Relaxed structures: P6/mmm SrAg5(0001) on Fm-3m PbS(100)

3 cells of SrAg5(0001) on 5 of PbS(100), with [11-20] along [001]; the film is strained by +4.3% and +0.4% in the plane and −1.8% along its normal. The learned potential PET-MAD placed the film on the substrate, for up to three pairs of terminations. DFT then relaxed up to 6 Å on each side of the interface, with the rest of the substrate held and the rest of the film rigid, and the same atoms of each slab alone.

The interface (45 Ag, 40 Pb, 40 S and 9 Sr atoms), relaxed in r2SCAN+rVV10:
134
Lattice="4.2033 4.2033 0 -12.6099 8.4066 0 0 0 48" pbc="T T F"
Pb -2.097 2.104 6.72
Pb -6.301 6.307 6.72
Pb -2.097 6.307 6.72
Pb -10.504 10.511 6.72
Pb -6.301 10.511 6.72
S 0.006 0.008 6.766
S -4.197 4.211 6.766
S 0.006 4.211 6.766
S -8.401 8.414 6.766
S -4.197 8.414 6.766
S -2.097 2.099 9.497
Pb -4.201 4.201 9.541
Pb 0.003 4.201 9.541
S -6.3 6.302 9.497
S -2.097 6.302 9.497
Pb -8.404 8.404 9.541
Pb -4.201 8.404 9.541
S -10.503 10.505 9.497
S -6.3 10.505 9.497
Pb -8.404 12.607 9.541
S 0 0 12.65
Pb -2.102 2.102 12.65
Pb 2.102 2.102 12.65
S -4.203 4.203 12.65
S 0 4.203 12.65
Pb -6.305 6.305 12.65
Pb -2.102 6.305 12.65
S -8.407 8.407 12.65
S -4.203 8.407 12.65
Pb -6.305 10.508 12.65
Pb 0 0 15.622
S -2.102 2.102 15.622
S 2.102 2.102 15.622
Pb -4.203 4.203 15.622
Pb 0 4.203 15.622
S -6.305 6.305 15.622
S -2.102 6.305 15.622
Pb -8.407 8.407 15.622
Pb -4.203 8.407 15.622
S -6.305 10.508 15.622
S 0 0 18.594
Pb -2.102 2.102 18.594
Pb 2.102 2.102 18.594
S -4.203 4.203 18.594
S 0 4.203 18.594
Pb -6.305 6.305 18.594
Pb -2.102 6.305 18.594
S -8.407 8.407 18.594
S -4.203 8.407 18.594
Pb -6.305 10.508 18.594
Pb 0 0 21.566
S -2.102 2.102 21.566
S 2.102 2.102 21.566
Pb -4.203 4.203 21.566
Pb 0 4.203 21.566
S -6.305 6.305 21.566
S -2.102 6.305 21.566
Pb -8.407 8.407 21.566
Pb -4.203 8.407 21.566
S -6.305 10.508 21.566
S -4.197 4.213 24.429
Pb 2.014 2.051 24.508
Pb -2.057 2.168 24.507
S 4.126 4.133 24.52
S -0.041 4.177 24.468
Pb -6.235 6.343 24.505
Pb -2.019 6.386 24.477
S -8.486 8.327 24.523
S -4.234 8.364 24.464
Pb -6.357 10.418 24.508
Pb -8.713 8.281 27.437
Pb -8.518 12.289 27.445
Pb 0.193 4.5 27.505
Pb -3.8 4.587 27.516
Pb -3.89 8.589 27.506
S -10.621 10.316 27.489
S -6.476 10.377 27.488
S -1.689 6.699 27.568
S -1.682 2.512 27.911
S -5.866 6.709 27.917
Ag -2.272 3.915 30.091
Ag 1.346 4.983 30.148
Ag -4.465 6.1 30.094
Ag -9.858 7.782 30.133
Ag -8.982 11.158 30.141
Sr 0.409 1.833 30.177
Ag -7.598 5.497 30.154
Sr -6.557 8.771 30.179
Sr -1.271 7.1 30.45
Ag -0.404 4.434 32.296
Ag -3.943 7.966 32.304
Ag -9.479 9.408 32.35
Ag -2.472 2.357 32.447
Ag 2.435 3.796 32.41
Ag -3.252 5.12 32.359
Ag -8.784 6.604 32.405
Ag -7.369 11.501 32.365
Ag -6.018 5.898 32.45
Sr 0.289 1.667 34.632
Ag -1.996 4.068 34.603
Ag 1.174 4.912 34.616
Ag -7.672 5.349 34.617
Ag -4.304 6.377 34.605
Ag -9.98 7.77 34.614
Sr -6.703 8.663 34.633
Ag -9.014 10.992 34.614
Sr -1.069 7.306 34.731
Ag -2.502 2.372 36.86
Ag 2.407 3.775 36.86
Ag -0.397 4.474 36.86
Ag -3.198 5.176 36.86
Ag -6.002 5.875 36.86
Ag -8.802 6.577 36.86
Ag -3.903 7.977 36.86
Ag -9.507 9.378 36.86
Ag -7.403 11.479 36.86
Ag -2.037 4.018 39.079
Ag 1.245 4.938 39.078
Ag -7.641 5.419 39.079
Ag -4.359 6.339 39.078
Ag -9.963 7.74 39.078
Ag -9.042 11.023 39.079
Sr 0.306 1.672 39.208
Sr -1.095 7.277 39.208
Sr -6.699 8.678 39.208
Ag -2.502 2.376 41.269
Ag 2.403 3.778 41.31
Ag -0.4 4.478 41.27
Ag -3.202 5.179 41.31
Ag -6.004 5.879 41.27
Ag -8.806 6.58 41.31
Ag -3.903 7.98 41.269
Ag -9.508 9.381 41.269
Ag -7.405 11.483 41.27

The strained slab of P6/mmm SrAg5(0001) alone (45 Ag and 9 Sr atoms), relaxed in r2SCAN+rVV10:
54
Lattice="4.2033 4.2033 0 -12.6099 8.4066 0 0 0 25.6" pbc="T T F"
Ag -2.268 3.864 7.211
Ag 1.416 5.021 7.211
Ag -7.559 5.581 7.212
Ag -4.503 6.104 7.209
Ag -9.877 7.742 7.208
Ag -9.032 11.102 7.208
Sr -1.238 7.13 7.438
Sr 0.373 1.735 7.466
Sr -6.631 8.737 7.467
Ag -0.409 4.451 9.372
Ag -3.921 7.957 9.374
Ag -2.513 2.353 9.536
Ag 2.41 3.769 9.488
Ag -3.215 5.15 9.482
Ag -6.014 5.857 9.533
Ag -8.802 6.568 9.49
Ag -9.477 9.385 9.45
Ag -7.388 11.502 9.453
Ag -1.985 4.037 11.703
Ag 1.189 4.896 11.706
Ag -7.67 5.349 11.706
Ag -4.329 6.378 11.702
Ag -9.979 7.747 11.705
Ag -9.03 10.992 11.704
Sr 0.285 1.646 11.787
Sr -1.061 7.299 11.795
Sr -6.712 8.648 11.787
Ag -2.501 2.361 13.942
Ag 2.408 3.763 13.942
Ag -0.396 4.463 13.942
Ag -3.197 5.165 13.942
Ag -6.001 5.864 13.942
Ag -8.801 6.566 13.942
Ag -3.902 7.965 13.942
Ag -9.506 9.366 13.942
Ag -7.402 11.468 13.942
Ag -2.036 4.006 16.161
Ag 1.246 4.926 16.161
Ag -7.64 5.407 16.161
Ag -4.358 6.327 16.161
Ag -9.963 7.728 16.161
Ag -9.041 11.012 16.161
Sr 0.307 1.661 16.29
Sr -1.094 7.266 16.29
Sr -6.698 8.667 16.29
Ag -2.501 2.365 18.351
Ag 2.404 3.767 18.392
Ag -0.399 4.466 18.352
Ag -3.201 5.168 18.392
Ag -6.003 5.868 18.352
Ag -8.805 6.569 18.392
Ag -3.902 7.969 18.351
Ag -9.507 9.37 18.351
Ag -7.405 11.472 18.352

The interface (45 Ag, 40 Pb, 40 S and 9 Sr atoms), relaxed in r2SCAN+rVV10:
134
Lattice="4.2033 4.2033 0 -12.6099 8.4066 0 0 0 48" pbc="T T F"
Pb -2.097 2.104 6.728
Pb -6.301 6.307 6.728
Pb -2.097 6.307 6.728
Pb -10.504 10.511 6.728
Pb -6.301 10.511 6.728
S 0.006 0.008 6.774
S -4.197 4.211 6.774
S 0.006 4.211 6.774
S -8.401 8.414 6.774
S -4.197 8.414 6.774
S -2.097 2.099 9.505
Pb -4.201 4.201 9.549
Pb 0.003 4.201 9.549
S -6.3 6.302 9.505
S -2.097 6.302 9.505
Pb -8.404 8.404 9.549
Pb -4.201 8.404 9.549
S -10.503 10.505 9.505
S -6.3 10.505 9.505
Pb -8.404 12.607 9.549
S 0 0 12.658
Pb -2.102 2.102 12.658
Pb 2.102 2.102 12.658
S -4.203 4.203 12.658
S 0 4.203 12.658
Pb -6.305 6.305 12.658
Pb -2.102 6.305 12.658
S -8.407 8.407 12.658
S -4.203 8.407 12.658
Pb -6.305 10.508 12.658
Pb 0 0 15.63
S -2.102 2.102 15.63
S 2.102 2.102 15.63
Pb -4.203 4.203 15.63
Pb 0 4.203 15.63
S -6.305 6.305 15.63
S -2.102 6.305 15.63
Pb -8.407 8.407 15.63
Pb -4.203 8.407 15.63
S -6.305 10.508 15.63
S 0 0 18.602
Pb -2.102 2.102 18.602
Pb 2.102 2.102 18.602
S -4.203 4.203 18.602
S 0 4.203 18.602
Pb -6.305 6.305 18.602
Pb -2.102 6.305 18.602
S -8.407 8.407 18.602
S -4.203 8.407 18.602
Pb -6.305 10.508 18.602
Pb 0 0 21.575
S -2.102 2.102 21.575
S 2.102 2.102 21.575
Pb -4.203 4.203 21.575
Pb 0 4.203 21.575
S -6.305 6.305 21.575
S -2.102 6.305 21.575
Pb -8.407 8.407 21.575
Pb -4.203 8.407 21.575
S -6.305 10.508 21.575
Pb -6.309 6.307 24.52
Pb -2.13 2.091 24.581
S -4.211 4.189 24.602
S -0.013 4.206 24.588
Pb -2.129 6.276 24.611
S -8.398 8.421 24.603
S -4.21 8.406 24.556
Pb -10.495 10.509 24.551
Pb -6.281 10.539 24.604
S -8.408 12.604 24.579
S -6.315 6.303 27.398
Pb 0.011 0.041 27.481
S -2.122 2.06 27.509
S 2.103 2.125 27.454
Pb -4.34 4.133 27.508
Pb -0.032 4.126 27.49
S -2.159 6.288 27.545
Pb -4.205 8.407 27.454
Pb -8.295 8.493 27.516
S -6.272 10.527 27.527
Ag -2.895 2.88 30.018
Ag -3.593 5.747 30.033
Ag -6.447 6.399 29.98
Ag -9.337 7.043 30.006
Ag -9.996 9.932 29.992
Ag 1.954 4.309 30.099
Ag -0.847 4.988 30.198
Ag -4.342 8.507 30.319
Ag -7.865 12.057 30.278
Sr -0.157 2.201 32.203
Sr -1.599 7.768 32.178
Sr -7.088 9.267 32.191
Ag 3.042 3.045 32.328
Ag -2.586 4.462 32.301
Ag 0.815 5.533 32.323
Ag -7.995 6.11 32.295
Ag -4.914 6.726 32.306
Ag -10.27 8.372 32.297
Ag 1.948 4.304 34.549
Ag -0.864 4.981 34.513
Ag -3.662 5.699 34.547
Ag -4.348 8.511 34.476
Ag -7.846 12.033 34.495
Ag -2.972 2.899 34.573
Ag -6.456 6.41 34.585
Ag -9.249 7.115 34.551
Ag -9.947 9.912 34.587
Sr -0.152 2.204 36.788
Ag 3.118 3.136 36.788
Ag -2.486 4.537 36.788
Ag 0.781 5.474 36.788
Ag -8.091 5.939 36.788
Ag -4.823 6.875 36.788
Sr -1.553 7.808 36.788
Ag -10.428 8.276 36.788
Sr -7.158 9.209 36.788
Ag -2.958 2.902 39.043
Ag 1.947 4.303 39.025
Ag -0.855 5.008 39.041
Ag -3.657 5.705 39.025
Ag -6.46 6.409 39.041
Ag -9.262 7.106 39.025
Ag -4.359 8.507 39.043
Ag -9.963 9.908 39.043
Ag -7.861 12.013 39.041
Sr -0.151 2.208 41.052
Sr -1.552 7.812 41.052
Sr -7.156 9.213 41.052
Ag 3.089 3.173 41.292
Ag -2.516 4.574 41.292
Ag 0.807 5.446 41.291
Ag -8.12 5.975 41.292
Ag -4.797 6.847 41.291
Ag -10.402 8.248 41.291

The strained slab of P6/mmm SrAg5(0001) alone (45 Ag and 9 Sr atoms), relaxed in r2SCAN+rVV10:
54
Lattice="4.2033 4.2033 0 -12.6099 8.4066 0 0 0 25.6" pbc="T T F"
Ag 1.938 4.304 7.208
Ag -3.667 5.705 7.208
Ag -9.271 7.106 7.208
Ag -2.967 2.904 7.252
Ag -0.865 5.006 7.251
Ag -6.47 6.407 7.251
Ag -4.368 8.508 7.252
Ag -9.972 9.909 7.252
Ag -7.871 12.011 7.251
Sr -0.159 2.2 9.308
Sr -1.56 7.804 9.308
Sr -7.165 9.205 9.308
Ag 3.1 3.144 9.441
Ag -2.505 4.545 9.441
Ag 0.781 5.463 9.441
Ag -8.109 5.947 9.441
Ag -4.824 6.864 9.441
Ag -10.428 8.265 9.441
Ag -2.966 2.899 11.657
Ag 1.941 4.299 11.664
Ag -0.864 5.007 11.656
Ag -3.664 5.7 11.664
Ag -6.468 6.408 11.656
Ag -9.268 7.102 11.664
Ag -4.367 8.503 11.657
Ag -9.971 9.904 11.657
Ag -7.869 12.012 11.656
Sr -0.16 2.2 13.887
Ag 3.11 3.132 13.888
Ag -2.495 4.534 13.888
Ag 0.773 5.47 13.888
Ag -8.099 5.935 13.888
Ag -4.831 6.871 13.888
Sr -1.561 7.804 13.887
Ag -10.436 8.272 13.888
Sr -7.166 9.205 13.887
Ag -2.966 2.898 16.143
Ag 1.939 4.3 16.124
Ag -0.864 5.004 16.141
Ag -3.665 5.701 16.124
Ag -6.468 6.405 16.141
Ag -9.27 7.102 16.124
Ag -4.367 8.503 16.143
Ag -9.971 9.904 16.143
Ag -7.869 12.009 16.141
Sr -0.159 2.204 18.152
Sr -1.56 7.808 18.152
Sr -7.165 9.209 18.152
Ag 3.081 3.169 18.392
Ag -2.524 4.571 18.392
Ag 0.799 5.442 18.391
Ag -8.128 5.972 18.392
Ag -4.806 6.843 18.391
Ag -10.41 8.244 18.391
